Relaxed structures: Pnma Cr3C(010) on P21/c La2Si2O7(001)

2 cells of Cr3C(010) on 1 of La2Si2O7(001), with [100] along [100]; the film is strained by +4.6% and −2.2% in the plane and −0.4% along its normal. The learned potential PET-MAD placed the film on the substrate, for up to three pairs of terminations. DFT then relaxed up to 6 Å on each side of the interface, with the rest of the substrate held and the rest of the film rigid, and the same atoms of each slab alone.

The interface (16 C, 48 Cr, 12 La, 42 O and 12 Si atoms), relaxed in r2SCAN+rVV10:
130
Lattice="5.4243 0 0 0 8.7458 0 0 0 46.08" pbc="T T F"
O 3.498 3.251 6.706
La 1.684 2.153 7.244
O 0.544 3.92 7.33
Si 4.408 4.219 7.649
O 4.05 5.777 7.684
O 0.098 1.232 8.917
O 1.246 6.981 8.854
La 4.316 7.543 8.941
O 2.94 1.236 9.151
O 4.152 3.617 9.193
Si 4.285 2.062 9.618
Si 1.471 6.635 10.397
O 1.414 5.079 10.868
O 2.853 7.35 10.901
O 0.222 7.448 11.123
La 1.464 0.928 11.166
O 4.529 1.913 11.204
O 1.965 2.873 12.295
Si 1.575 4.435 12.359
La 4.201 7.076 13.046
O 0.219 4.668 13.239
O 2.808 5.109 13.173
O 2.728 0.295 13.336
O 0.138 0.736 13.402
La 4.169 2.703 13.53
Si 1.371 0.062 14.217
O 0.981 7.246 14.28
O 3.78 6.428 15.345
La 1.494 5.317 15.4
O 2.77 3.097 15.536
O 1.542 0.685 15.71
O 0.181 3.019 15.792
Si 1.545 2.225 16.216
Si 4.066 6.52 16.928
O 0.006 5.727 17.352
O 4.07 8.061 17.434
O 2.841 5.648 17.608
La 4.117 3.428 17.744
O 1.832 2.318 17.799
O 4.63 1.5 18.864
Si 4.24 8.684 18.927
La 1.442 6.043 19.614
O 0.049 8.01 19.742
O 2.884 8.451 19.808
O 5.393 4.078 19.905
O 2.803 3.637 19.971
La 1.41 1.67 20.098
Si 4.039 4.298 20.807
O 3.626 5.859 20.885
O 5.362 1.262 21.935
O 0.923 6.528 21.921
La 4.175 7.861 21.921
O 4.216 3.673 22.309
O 2.836 1.38 22.617
Si 4.283 2.123 22.834
Si 1.255 6.595 23.478
O 2.626 7.405 23.817
O 0.081 7.546 24.129
O 1.324 5.118 24.198
O 4.812 1.957 24.342
La 1.411 1.025 24.631
La 3.942 6.421 25.56
Si 1.109 4.526 25.733
O 1.925 3.133 25.858
O 4.927 4.339 25.964
O 1.658 5.819 26.608
Cr 2.017 2.728 27.744
Cr 4.731 4.086 27.834
Cr 4.233 8.431 27.849
Cr 2.041 7.439 27.86
Cr 1.148 0.712 28.457
Cr 1.213 5.142 28.514
Cr 3.89 1.807 28.577
Cr 4.022 6.117 28.71
Cr 0.424 2.949 29.702
Cr 3.11 3.817 29.709
Cr 0.339 7.365 29.7
C 4.986 0.494 29.801
C 2.256 1.937 29.776
C 5.009 4.745 29.842
C 2.23 6.473 29.768
Cr 3.064 8.342 29.84
Cr 1.199 5.19 31.014
Cr 3.845 6.001 31.009
Cr 1.128 0.857 31.056
Cr 3.891 1.662 31.063
Cr 2.007 3.035 31.767
Cr 4.729 3.819 31.77
Cr 1.982 7.398 31.761
Cr 4.721 8.185 31.77
Cr 2.803 0.775 33.036
Cr 0.048 1.667 33.033
C 3.6 2.685 33.035
C 0.915 4.207 33.036
Cr 2.803 5.148 33.036
Cr 0.048 6.04 33.033
C 3.6 7.058 33.035
C 0.915 8.58 33.036
Cr 1.98 3.004 34.312
Cr 4.726 3.847 34.312
Cr 1.98 7.377 34.312
Cr 4.726 8.22 34.312
Cr 1.167 0.856 35.026
Cr 3.916 1.7 35.031
Cr 1.167 5.229 35.026
Cr 3.916 6.073 35.031
C 4.978 0.479 36.297
C 2.271 2.057 36.294
Cr 0.41 3.028 36.346
Cr 3.115 3.886 36.326
C 4.978 4.852 36.297
C 2.271 6.429 36.294
Cr 0.41 7.401 36.346
Cr 3.115 8.259 36.326
Cr 1.185 0.87 37.532
Cr 3.895 1.674 37.531
Cr 1.185 5.242 37.532
Cr 3.895 6.047 37.531
Cr 1.985 3.039 38.39
Cr 4.688 3.886 38.392
Cr 1.985 7.412 38.39
Cr 4.688 8.259 38.392
Cr 2.815 0.803 39.413
Cr 0.111 1.752 39.401
C 3.652 2.569 39.389
C 0.937 4.352 39.387
Cr 2.815 5.176 39.413
Cr 0.111 6.125 39.401
C 3.652 6.942 39.389
C 0.937 8.725 39.387

The strained slab of Pnma Cr3C(010) alone (16 C and 48 Cr atoms), relaxed in r2SCAN+rVV10:
64
Lattice="5.4243 0 0 0 8.7458 0 0 0 25.6" pbc="T T F"
Cr 2.334 3.285 7.051
Cr 5.044 3.786 7.052
Cr 2.334 7.658 7.051
Cr 5.043 8.159 7.052
Cr 1.412 0.978 7.636
Cr 4.122 1.716 7.635
Cr 1.413 5.351 7.636
Cr 4.122 6.089 7.635
Cr 0.654 3.112 8.8
Cr 3.366 3.956 8.805
Cr 0.654 7.485 8.8
Cr 3.366 8.329 8.805
C 5.237 0.592 8.907
C 2.525 2.106 8.907
C 5.237 4.965 8.907
C 2.526 6.479 8.907
Cr 1.43 0.934 10.139
Cr 4.138 1.759 10.143
Cr 1.43 5.307 10.139
Cr 4.138 6.132 10.143
Cr 2.256 3.129 10.88
Cr 4.978 3.935 10.877
Cr 2.256 7.502 10.88
Cr 4.978 8.308 10.878
Cr 3.064 0.884 12.133
Cr 0.308 1.776 12.13
C 3.861 2.794 12.132
C 1.176 4.316 12.134
Cr 3.064 5.257 12.133
Cr 0.308 6.149 12.13
C 3.861 7.167 12.132
C 1.176 8.689 12.134
Cr 2.24 3.113 13.409
Cr 4.986 3.956 13.41
Cr 2.24 7.486 13.409
Cr 4.986 8.329 13.41
Cr 1.427 0.965 14.123
Cr 4.177 1.809 14.128
Cr 1.427 5.338 14.123
Cr 4.177 6.182 14.128
C 5.239 0.588 15.394
C 2.531 2.166 15.392
Cr 0.67 3.137 15.443
Cr 3.375 3.995 15.424
C 5.239 4.961 15.394
C 2.531 6.538 15.392
Cr 0.67 7.51 15.443
Cr 3.375 8.368 15.424
Cr 1.445 0.979 16.629
Cr 4.156 1.783 16.628
Cr 1.445 5.351 16.629
Cr 4.156 6.156 16.628
Cr 2.245 3.148 17.487
Cr 4.949 3.995 17.489
Cr 2.245 7.521 17.487
Cr 4.949 8.368 17.489
C 1.198 0.088 18.484
Cr 3.076 0.912 18.51
Cr 0.372 1.861 18.499
C 3.912 2.678 18.486
C 1.198 4.461 18.484
Cr 3.076 5.285 18.51
Cr 0.372 6.234 18.499
C 3.912 7.051 18.486

The interface (16 C, 48 Cr, 12 La, 42 O and 12 Si atoms), relaxed in r2SCAN+rVV10:
130
Lattice="5.4243 0 0 0 8.7458 0 0 0 48" pbc="T T F"
O 5.419 4.089 7.14
O 2.74 3.845 7.309
La 1.495 5.597 7.389
Si 4.106 4.247 8.038
O 3.914 5.895 8.274
O 1.218 6.728 9.437
O 4.29 3.49 9.471
O 0.071 1.001 9.726
La 4.183 7.782 9.672
O 3.008 1.152 10.06
Si 4.346 2.062 10.244
Si 1.401 6.577 11.043
O 1.389 5.036 11.515
O 2.753 7.328 11.533
O 0.139 7.409 11.678
La 1.412 0.993 11.786
O 4.686 2.287 11.82
O 1.965 2.873 12.957
Si 1.575 4.435 13.021
La 4.201 7.076 13.708
O 2.808 5.109 13.835
O 0.219 4.668 13.901
O 2.728 0.295 13.998
O 0.138 0.736 14.064
La 4.169 2.703 14.191
Si 1.371 0.062 14.878
O 0.981 7.246 14.942
O 3.78 6.428 16.006
La 1.494 5.317 16.062
O 2.77 3.097 16.197
O 1.542 0.685 16.372
O 0.181 3.019 16.454
Si 1.545 2.225 16.878
Si 4.066 6.52 17.589
O 0.006 5.727 18.013
O 4.07 8.061 18.096
O 2.841 5.648 18.27
La 4.117 3.428 18.405
O 1.832 2.318 18.461
O 4.63 1.5 19.525
Si 4.24 8.684 19.589
La 1.442 6.043 20.276
O 0.049 8.01 20.403
O 2.884 8.451 20.469
O 2.803 3.637 20.632
O 5.393 4.078 20.566
La 1.41 1.67 20.76
Si 4.035 4.327 21.44
O 3.622 5.878 21.479
La 4.173 7.784 22.644
O 0.892 6.433 22.656
O 0.027 1.349 22.775
O 2.819 1.432 22.939
O 4.203 3.728 22.962
Si 4.187 2.172 23.404
Si 1.225 6.754 24.205
O 2.57 7.644 24.381
O 0.074 7.811 24.691
La 1.403 0.981 24.843
O 4.368 1.966 25.009
O 1.25 5.413 25.113
O 1.72 3.06 26.12
Si 1.451 4.629 26.493
La 3.993 2.985 27.057
O 0.125 4.721 27.433
O 2.748 5.106 27.364
Cr 2.87 5.665 29.171
Cr 0.202 4.538 29.319
Cr 0.067 0.442 29.428
Cr 2.749 0.955 29.436
Cr 1.05 2.47 30.016
Cr 1.169 6.957 29.971
Cr 3.753 7.64 29.982
Cr 3.861 3.198 30.07
Cr 1.909 4.626 31.076
Cr 4.624 5.58 31.109
Cr 1.842 0.216 31.241
Cr 4.547 1.083 31.227
C 2.678 2.083 31.3
C 0.037 3.739 31.3
C 2.712 6.448 31.26
C 5.371 7.943 31.27
Cr 1.074 2.486 32.511
Cr 3.803 3.302 32.462
Cr 1.076 6.806 32.487
Cr 3.786 7.626 32.538
Cr 0.244 0.281 33.236
Cr 2.949 1.091 33.242
Cr 0.247 4.677 33.212
Cr 2.945 5.433 33.202
C 1.33 1.468 34.488
Cr 4.866 2.41 34.488
Cr 2.198 3.302 34.485
C 4.069 4.319 34.487
C 1.33 5.841 34.488
Cr 4.866 6.783 34.488
Cr 2.198 7.675 34.485
C 4.069 8.692 34.487
Cr 0.266 0.266 35.764
Cr 2.944 1.109 35.764
Cr 0.266 4.638 35.764
Cr 2.944 5.481 35.764
Cr 1.079 2.491 36.478
Cr 3.753 3.335 36.483
Cr 1.079 6.864 36.478
Cr 3.753 7.708 36.483
C 2.692 2.113 37.748
C 5.399 3.691 37.746
C 2.692 6.486 37.748
C 5.399 8.064 37.746
Cr 1.836 0.29 37.798
Cr 4.555 1.147 37.778
Cr 1.836 4.663 37.798
Cr 4.555 5.52 37.778
Cr 1.06 2.504 38.984
Cr 3.775 3.309 38.983
Cr 1.06 6.877 38.984
Cr 3.775 7.681 38.983
Cr 0.261 0.301 39.842
Cr 2.981 1.148 39.844
Cr 0.261 4.674 39.842
Cr 2.981 5.521 39.844
C 1.308 1.614 40.839
C 4.018 4.203 40.841
C 1.308 5.987 40.839
C 4.018 8.576 40.841
Cr 4.854 2.438 40.864
Cr 2.134 3.386 40.853
Cr 4.854 6.811 40.864
Cr 2.134 7.759 40.853

The interface (16 C, 48 Cr, 12 La, 42 O and 12 Si atoms), relaxed in r2SCAN+rVV10:
130
Lattice="5.4243 0 0 0 8.7458 0 0 0 46.08" pbc="T T F"
O 3.498 3.251 6.575
La 1.684 2.153 7.113
O 0.544 3.92 7.199
Si 4.408 4.219 7.518
O 4.05 5.777 7.553
O 1.246 6.981 8.724
O 0.098 1.232 8.787
La 4.316 7.543 8.81
O 2.94 1.236 9.021
O 4.152 3.617 9.063
Si 4.285 2.062 9.488
Si 1.471 6.635 10.267
O 1.414 5.079 10.738
O 2.853 7.35 10.77
La 1.464 0.928 11.036
O 0.222 7.448 10.992
O 4.529 1.913 11.073
O 1.965 2.873 12.165
Si 1.575 4.435 12.229
La 4.201 7.076 12.916
O 2.808 5.109 13.043
O 0.219 4.668 13.109
O 2.728 0.295 13.206
O 0.138 0.736 13.272
La 4.169 2.703 13.399
Si 1.371 0.062 14.086
O 0.981 7.246 14.15
O 3.78 6.428 15.214
La 1.494 5.317 15.27
O 2.77 3.097 15.405
O 1.542 0.685 15.58
O 0.181 3.019 15.662
Si 1.545 2.225 16.086
Si 4.066 6.52 16.797
O 0.006 5.727 17.221
O 4.07 8.061 17.303
O 2.841 5.648 17.478
La 4.117 3.428 17.613
O 1.832 2.318 17.669
O 4.63 1.5 18.733
Si 4.24 8.684 18.797
La 1.442 6.043 19.484
O 0.049 8.01 19.611
O 2.884 8.451 19.677
O 2.803 3.637 19.84
O 5.393 4.078 19.774
La 1.41 1.67 19.968
Si 4.039 4.287 20.675
O 3.664 5.854 20.756
O 1.063 6.774 21.78
La 4.153 7.826 21.814
O 5.399 1.287 21.903
O 2.776 1.355 22.184
O 4.178 3.647 22.172
Si 4.163 2.091 22.654
Si 1.303 6.64 23.363
O 1.14 5.097 23.84
O 2.699 7.361 23.818
O 0.126 7.577 24.044
La 1.302 1.139 24.166
O 4.438 1.782 24.202
O 1.684 2.972 25.33
Si 1.177 4.473 25.366
La 4.08 6.839 25.784
O 5.112 4.701 26.026
O 2.171 5.535 26.139
Cr 2.172 1.199 28.039
Cr 4.936 4.579 27.98
Cr 5.038 0.268 28.129
C 0.357 2.061 28.144
Cr 2.157 5.531 28.056
C 3.136 8.228 28.095
C 3.091 3.811 28.236
C 0.323 6.394 28.198
Cr 1.477 7.677 29.104
Cr 4.177 2.541 29.172
Cr 1.421 3.353 29.168
Cr 4.119 6.874 29.158
Cr 3.3 0.394 29.956
Cr 0.654 1.135 29.993
Cr 3.341 4.742 30.044
Cr 0.58 5.481 30.006
C 4.424 1.505 31.244
Cr 2.5 2.471 31.22
Cr 5.214 3.361 31.196
C 4.411 5.954 31.247
Cr 2.472 6.855 31.178
Cr 5.198 7.808 31.166
C 1.718 8.709 31.249
C 1.701 4.333 31.25
Cr 3.308 0.352 32.514
Cr 0.603 1.146 32.517
Cr 3.309 4.739 32.522
Cr 0.594 5.532 32.511
Cr 4.168 2.528 33.207
Cr 1.418 3.372 33.212
Cr 4.168 6.901 33.207
Cr 1.418 7.745 33.212
Cr 4.907 0.337 34.485
Cr 2.244 1.224 34.483
C 0.354 2.167 34.483
C 3.042 3.686 34.484
Cr 4.907 4.71 34.485
Cr 2.244 5.597 34.483
C 0.354 6.54 34.483
C 3.042 8.059 34.484
Cr 4.148 2.518 35.727
Cr 1.425 3.391 35.721
Cr 4.148 6.891 35.727
Cr 1.425 7.764 35.721
Cr 3.345 0.313 36.486
Cr 0.635 1.212 36.487
Cr 3.345 4.686 36.486
Cr 0.635 5.585 36.487
C 1.725 0.032 37.722
C 4.433 1.5 37.718
C 1.725 4.404 37.722
C 4.433 5.872 37.718
Cr 2.547 2.494 37.786
Cr 5.267 3.399 37.783
Cr 2.547 6.867 37.786
Cr 5.267 7.772 37.783
Cr 3.287 0.414 39.001
Cr 0.564 1.102 39.003
Cr 3.287 4.787 39.001
Cr 0.564 5.475 39.003
Cr 4.322 2.773 39.528
Cr 1.609 3.136 39.528
Cr 4.322 7.146 39.528
Cr 1.609 7.509 39.528

The strained slab of Pnma Cr3C(010) alone (16 C and 48 Cr atoms), relaxed in r2SCAN+rVV10:
64
Lattice="5.4243 0 0 0 8.7458 0 0 0 25.6" pbc="T T F"
Cr 4.897 0.259 7.097
Cr 2.182 1.186 7.093
C 0.324 2.024 7.128
C 3.037 3.797 7.13
Cr 4.897 4.632 7.098
Cr 2.182 5.559 7.093
C 0.324 6.397 7.129
C 3.037 8.17 7.13
Cr 4.118 2.519 8.139
Cr 1.41 3.299 8.139
Cr 4.119 6.893 8.14
Cr 1.41 7.672 8.139
Cr 3.281 0.369 8.962
Cr 0.572 1.084 8.961
Cr 3.281 4.742 8.962
Cr 0.572 5.457 8.961
C 4.377 1.516 10.232
Cr 2.453 2.458 10.188
Cr 5.169 3.369 10.18
C 1.667 4.309 10.233
C 4.377 5.89 10.232
Cr 2.453 6.831 10.188
Cr 5.169 7.743 10.18
C 1.667 8.683 10.233
Cr 3.27 0.333 11.5
Cr 0.558 1.122 11.495
Cr 3.27 4.706 11.499
Cr 0.558 5.494 11.495
Cr 4.13 2.499 12.19
Cr 1.38 3.343 12.194
Cr 4.13 6.872 12.19
Cr 1.38 7.716 12.194
Cr 4.869 0.308 13.467
Cr 2.206 1.195 13.465
C 0.316 2.138 13.465
C 3.004 3.657 13.466
Cr 4.869 4.681 13.467
Cr 2.206 5.568 13.465
C 0.316 6.511 13.465
C 3.004 8.03 13.466
Cr 4.11 2.489 14.709
Cr 1.387 3.362 14.704
Cr 4.11 6.862 14.709
Cr 1.387 7.735 14.704
Cr 3.306 0.284 15.468
Cr 0.597 1.182 15.469
Cr 3.306 4.657 15.468
Cr 0.597 5.555 15.469
C 1.687 0.002 16.704
C 4.395 1.47 16.701
C 1.687 4.375 16.704
C 4.395 5.843 16.701
Cr 2.509 2.465 16.768
Cr 5.229 3.37 16.766
Cr 2.509 6.838 16.768
Cr 5.229 7.743 16.766
Cr 3.248 0.385 17.983
Cr 0.526 1.073 17.986
Cr 3.248 4.758 17.983
Cr 0.526 5.446 17.986
Cr 4.284 2.744 18.51
Cr 1.571 3.107 18.51
Cr 4.284 7.117 18.51
Cr 1.571 7.48 18.51
